Relaxed surfaces of Sb2Mg3 (Ia-3)

Miller indices refer to the conventional cell with roughly a = 13.3 Å. A slab's termination, or an adsorbate's site, needn't be the most stable one. Unless it was free, the lattice is the bulk crystal's, which may come from another functional.

A (111) slab (72 Mg and 48 Sb atoms), relaxed in r2SCAN:
120
Lattice="18.8195 0 0 9.4097 16.2981 0 0 0 24.3247" pbc="T T F"
Mg 7.125 4.077 7.525
Mg 11.727 4.132 7.525
Mg 9.378 8.09 7.525
Mg 23.45 8.041 7.772
Mg 14.058 8.267 7.772
Mg 18.95 16.288 7.772
Sb 7.206 1.434 8.09
Mg 21.164 4.313 8.11
Sb 13.975 5.524 8.09
Mg 19.075 8.112 8.062
Sb 7.049 9.341 8.09
Sb 16.557 9.291 8.147
Sb 21.314 9.693 8.147
Mg 16.308 12.021 8.062
Mg 11.972 12.111 8.11
Mg 21.076 12.463 8.062
Sb 18.588 13.612 8.147
Mg 23.322 16.172 8.11
Sb 18.669 5.386 8.205
Sb 23.64 13.475 8.205
Sb 14.15 13.735 8.205
Sb 16.284 1.237 8.305
Sb 2.339 1.577 8.305
Sb 9.41 5.433 8.266
Sb 9.606 13.484 8.305
Sb 11.732 1.536 8.419
Sb 4.874 5.37 8.419
Sb 11.623 9.392 8.419
Mg 18.595 2.612 9.034
Mg 26.079 14.798 9.034
Mg 11.784 15.186 9.034
Mg 4.84 2.399 9.332
Mg 14.322 2.993 9.332
Mg 16.344 6.554 9.31
Mg 9.067 10.907 9.332
Mg 23.791 10.878 9.31
Mg 16.323 15.165 9.31
Mg 9.245 2.754 9.616
Mg 11.812 6.629 9.616
Mg 7.173 6.915 9.616
Mg 21.104 9.538 10.991
Mg 16.528 9.551 10.991
Mg 18.827 13.507 10.991
Mg 18.99 5.469 11.076
Mg 14.061 13.416 11.076
Mg 23.408 13.711 11.076
Mg 16.349 1.151 11.199
Mg 2.232 1.564 11.199
Mg 9.648 13.584 11.199
Mg 11.859 1.235 11.322
Mg 4.55 5.411 11.322
Mg 11.82 9.653 11.322
Sb 18.605 2.761 11.968
Sb 25.945 14.732 11.968
Sb 11.908 15.103 11.968
Sb 16.592 6.864 12.13
Sb 23.399 10.937 12.13
Sb 16.468 14.796 12.13
Sb 4.705 2.716 12.162
Sb 14.115 2.716 12.162
Sb 21.171 6.935 12.194
Sb 14.24 10.794 12.194
Sb 9.41 10.865 12.162
Sb 18.819 10.865 12.162
Sb 21.047 14.867 12.194
Sb 9.624 2.671 12.357
Sb 6.911 6.628 12.357
Sb 11.694 6.999 12.357
Mg 4.86 0.022 13.003
Mg 16.37 4.198 13.003
Mg 6.999 12.078 13.003
Mg 7.178 3.869 13.126
Mg 11.88 4.282 13.126
Mg 9.171 8.147 13.126
Mg 14.231 8.02 13.249
Mg 23.578 8.315 13.249
Mg 18.649 16.262 13.249
Mg 18.812 8.224 13.334
Mg 16.535 12.193 13.334
Mg 21.111 12.18 13.334
Mg 18.985 2.679 14.708
Mg 11.647 14.816 14.708
Mg 25.827 15.102 14.708
Mg 13.907 2.44 14.993
Mg 4.569 3.034 14.993
Mg 21.316 6.566 15.015
Mg 9.753 10.824 14.993
Mg 13.848 10.853 15.015
Mg 21.295 15.177 15.015
Mg 9.634 2.821 15.291
Mg 7.035 6.544 15.291
Mg 11.56 6.933 15.291
Sb 4.536 0.063 15.905
Sb 16.497 3.897 15.905
Sb 7.196 12.339 15.905
Sb 7.071 3.855 16.02
Sb 11.945 4.196 16.02
Sb 9.213 8.247 16.02
Sb 0 0 16.059
Sb 9.56 0.046 16.12
Sb 4.67 7.996 16.12
Sb 13.999 8.256 16.12
Mg 7.065 1.12 16.214
Sb 21.023 3.999 16.235
Mg 14.317 5.559 16.214
Sb 19.051 8.119 16.178
Mg 6.847 9.62 16.214
Sb 16.325 12.038 16.178
Sb 11.771 12.39 16.235
Sb 21.082 12.44 16.178
Sb 23.664 16.207 16.235
Mg 16.563 9.268 16.263
Mg 21.331 9.71 16.263
Mg 18.564 13.619 16.263
Mg 18.689 5.443 16.553
Mg 23.581 13.463 16.553
Mg 14.189 13.69 16.553
Mg 16.503 1.301 16.799
Mg 2.285 1.356 16.799
Mg 9.441 13.641 16.799

A (110) slab (48 Mg and 32 Sb atoms), relaxed in r2SCAN with the first 40 atoms held:
80
Lattice="11.5245 0 0 -3.8415 10.8654 0 0 0 31.1588" pbc="T T F"
Mg 6.693 5.501 11.865
Sb 0.125 8.061 11.93
Mg 3.037 8.172 11.915
Mg 10.364 2.614 12.033
Sb 0 0 12.083
Sb 3.842 5.433 12.083
Mg -2.681 8.252 12.133
Sb 7.558 2.805 12.237
Mg 4.646 2.693 12.252
Mg 0.99 5.364 12.302
Mg 1.161 1.35 14.322
Sb 7.558 6.879 14.282
Mg 0.804 9.373 14.331
Sb -0.125 3.897 14.436
Sb 3.716 9.33 14.436
Mg 6.522 9.602 14.372
Mg 6.879 1.201 14.5
Mg 8.569 4.261 14.55
Mg 4.727 6.599 14.54
Sb 3.967 1.27 14.589
Mg 0.886 5.438 16.57
Mg 8.673 7.994 16.62
Sb -3.716 10.777 16.635
Mg 4.832 2.94 16.738
Mg 10.534 2.493 16.838
Sb 7.683 2.716 16.788
Sb 0 8.149 16.788
Sb 3.716 5.521 16.941
Mg 2.851 8.304 16.956
Mg -0.886 10.86 17.006
Mg 6.797 1.172 19.027
Sb -0.125 4.163 18.987
Mg 6.797 9.699 19.036
Sb 3.967 1.535 19.141
Mg 8.487 4.232 19.077
Sb 7.808 6.968 19.141
Mg 5.002 6.696 19.205
Mg -0.804 6.925 19.245
Mg 2.681 4.083 19.255
Sb 3.967 9.419 19.294
Sb 3.969 5.208 7.002
Sb 0.053 8.092 7.209
Sb 7.606 2.672 7.267
Mg 8.614 0.091 7.441
Sb 11.382 0.187 7.405
Mg 4.801 2.65 7.438
Mg 2.62 7.425 7.84
Mg -2.466 8.794 7.77
Mg 10.29 2.731 7.937
Mg 6.535 5.256 7.998
Mg 3.043 4.277 9.533
Mg -0.778 6.629 9.483
Sb 3.699 9.477 9.509
Mg 0.728 9.567 9.528
Sb 7.864 6.999 9.684
Mg 1.12 1.257 9.779
Sb 3.924 1.445 9.791
Mg 6.843 1.447 9.822
Mg 6.53 9.563 9.797
Sb 0.178 3.993 9.901
Mg 2.819 0.147 21.338
Sb 7.796 2.573 21.331
Mg -0.814 2.742 21.344
Sb 3.964 5.426 21.539
Sb 7.658 10.837 21.486
Mg 4.994 2.757 21.574
Mg 2.822 8.092 21.59
Sb -0.04 8.296 21.63
Mg 8.486 8.077 21.739
Mg 4.799 10.733 21.836
Mg 2.367 3.992 23.243
Mg 8.434 4.283 23.384
Mg 5.36 7.12 23.415
Mg 1.252 10.033 23.544
Mg -0.893 6.486 23.558
Mg 0.898 1.251 23.746
Sb 3.673 1.533 23.826
Sb -0.278 3.782 24.008
Sb 3.828 9.331 24.02
Sb 7.96 6.837 24.243
